Relaxed point defects in Ho6TaO12 (R-3)

Each is one defect in a periodic cell, named by the atoms that it adds and removes. Nearby atoms may have rearranged, and its site needn't be the most stable one. Unless it was free, the lattice is the bulk crystal's, which may come from another functional.

One interstitial H atom (HHo12O24Ta2, net moment 1 μB), relaxed in r2SCAN with the lattice free:
39
Lattice="-9.8227 -5.6526 -6.1603 4.9665 8.42 9.2088 9.847 11.2982 3.0488" pbc="T T T"
O -8.71 -4.371 -5.163
O -5.534 -1.17 -4.116
Ta -4.942 -2.801 -3.087
Ho -4.209 0.585 -2.935
O -2.873 2.421 -2.611
O -3.79 -1.517 -2.09
O -0.547 1.587 -1.089
O -4.13 0.903 -0.658
Ho -2.57 2.359 -0.255
Ho 0.786 3.492 0.166
Ho 1.494 7.428 0.156
O 1.999 5.352 0.539
O -1.263 4.028 0.603
O 3.247 8.749 1.007
O -3.184 2.405 1.952
O 0.768 3.716 2.427
O 1.279 7.26 2.419
Ho -1.444 3.644 2.827
O -1.766 5.854 2.789
Ho 2.233 5.295 2.858
Ta -4.825 2.767 3.009
Ho 6.432 10.25 3.135
Ho 2.624 8.868 3.18
O 4.201 10.325 3.614
O 3.622 6.911 3.718
H -1.577 5.809 3.751
O 8.177 11.58 4.048
O 1.712 5.284 5.095
O 6.249 9.954 5.395
O 2.927 8.797 5.551
Ho 4.252 10.643 5.887
Ho 3.447 6.616 5.977
Ho 7.586 11.596 6.168
O 9.057 13.073 6.777
O 5.636 12.396 7.107
O 8.765 15.659 8.065
Ho 9.102 13.602 9.026
O 10.398 15.275 10.197
O 13.685 18.398 11.226

One Ta vacancy (Ho36O72Ta5, net moment 5 μB), relaxed in r2SCAN:
113
Lattice="4.8275 -8.2964 0.1027 19.5461 -11.0005 6.3376 -9.7783 -0.1839 9.1878" pbc="T T T"
O 3.56 -4.262 0.792
O 5.987 -7.245 0.989
O 0.582 -1.958 1.002
O 1.752 -6.116 2.117
O 5.678 -4.745 2.477
O 2.953 -2.461 2.576
Ho 11.993 -11.439 3.04
Ho 9.033 -8.868 3.028
Ho 3.393 -4.663 3.013
Ho 0.755 -2.265 3.294
Ho 6.392 -6.577 3.433
Ho 2.504 -7.996 3.504
O 6.873 -8.724 3.698
O 4.148 -6.598 3.732
O -1.27 -1.654 3.703
O 13.339 -9.845 3.863
O 1.174 -4.357 4.096
O 0.493 -7.205 4.246
O 10.339 -7.111 4.2
O 12.947 -13.515 4.343
O 15.799 -12.52 4.267
O -3.273 -3.172 5.122
O 11.378 -11.427 5.242
O 9.194 -9.489 5.245
O 3.792 -4.132 5.166
O 6.139 -6.841 5.591
O 5.569 -10.201 5.652
O 15.379 -10.111 5.719
O 2.815 -8.107 5.664
O 12.657 -8.005 5.676
Ho 3.364 -10.182 6.097
Ho 13.09 -10.08 6.118
Ho 7.178 -8.79 6.122
Ho 4.074 -6.244 6.065
Ta -4.91 -2.821 6.144
Ho 21.744 -16.889 6.212
Ho 18.712 -14.496 6.215
O 18.061 -11.053 6.209
Ta 9.732 -11.11 6.286
Ho 0.765 -7.751 6.449
Ho 10.559 -7.701 6.45
Ho -2.331 -5.285 6.419
Ho 1.474 -3.842 6.366
Ho 12.26 -13.526 6.541
Ho 15.849 -12.136 6.481
O 2.003 -5.897 6.814
O -0.761 -3.828 6.799
O 16.653 -14.105 6.932
O 13.786 -12.039 6.927
O -1.352 -7.294 6.918
O 8.501 -7.15 6.885
O -4.393 -4.441 7.222
O 8.027 -10.783 7.297
O 1.012 -9.877 7.312
O 10.889 -9.822 7.319
O 10.266 -12.709 7.361
O 3.707 -9.659 8.31
O 13.584 -9.604 8.315
O 6.568 -8.699 8.33
O 4.331 -6.772 8.266
O 18.987 -15.04 8.407
O 6.093 -12.33 8.745
O 15.948 -12.189 8.709
O 0.81 -7.443 8.7
O -2.06 -5.379 8.696
O 15.354 -15.655 8.829
O 12.593 -13.583 8.814
Ho -1.253 -7.346 9.145
Ho 2.336 -5.955 9.085
Ho 16.924 -14.199 9.21
Ho 4.032 -11.784 9.177
Ho 13.833 -11.728 9.179
Ho 13.119 -15.639 9.264
Ta 4.864 -8.371 9.342
O -3.464 -8.429 9.421
Ho -4.118 -4.982 9.413
Ho -7.143 -2.59 9.419
Ta 19.506 -16.661 9.484
Ho 7.416 -10.693 9.507
Ho 1.507 -9.401 9.51
Ho 11.231 -9.3 9.531
Ho 10.52 -13.239 9.563
O -0.781 -9.368 9.912
O 8.457 -12.642 10.032
O 1.937 -11.475 9.953
O 11.781 -11.376 9.961
O 9.025 -9.28 9.975
O 5.403 -9.988 10.386
O 3.218 -8.052 10.385
O 17.867 -16.311 10.506
O 10.805 -15.349 10.462
O 1.648 -5.965 11.285
O 4.256 -12.368 11.427
O 14.101 -12.279 11.38
O -1.204 -6.958 11.36
O 13.421 -15.125 11.533
O 1.26 -9.633 11.766
O 15.862 -17.83 11.924
O 10.447 -12.882 11.892
O 7.724 -10.762 11.923
Ho 12.092 -11.486 12.124
Ho 8.204 -12.903 12.192
Ho 13.835 -17.22 12.335
Ta 4.822 -13.978 12.458
Ho 11.204 -14.816 12.616
Ho 5.57 -10.606 12.603
Ho 2.604 -8.039 12.586
O 11.641 -17.008 13.066
O 8.919 -14.736 13.153
O 12.843 -13.364 13.512
O 14.014 -17.527 14.625
O 8.599 -12.239 14.638
O 11.035 -15.216 14.84
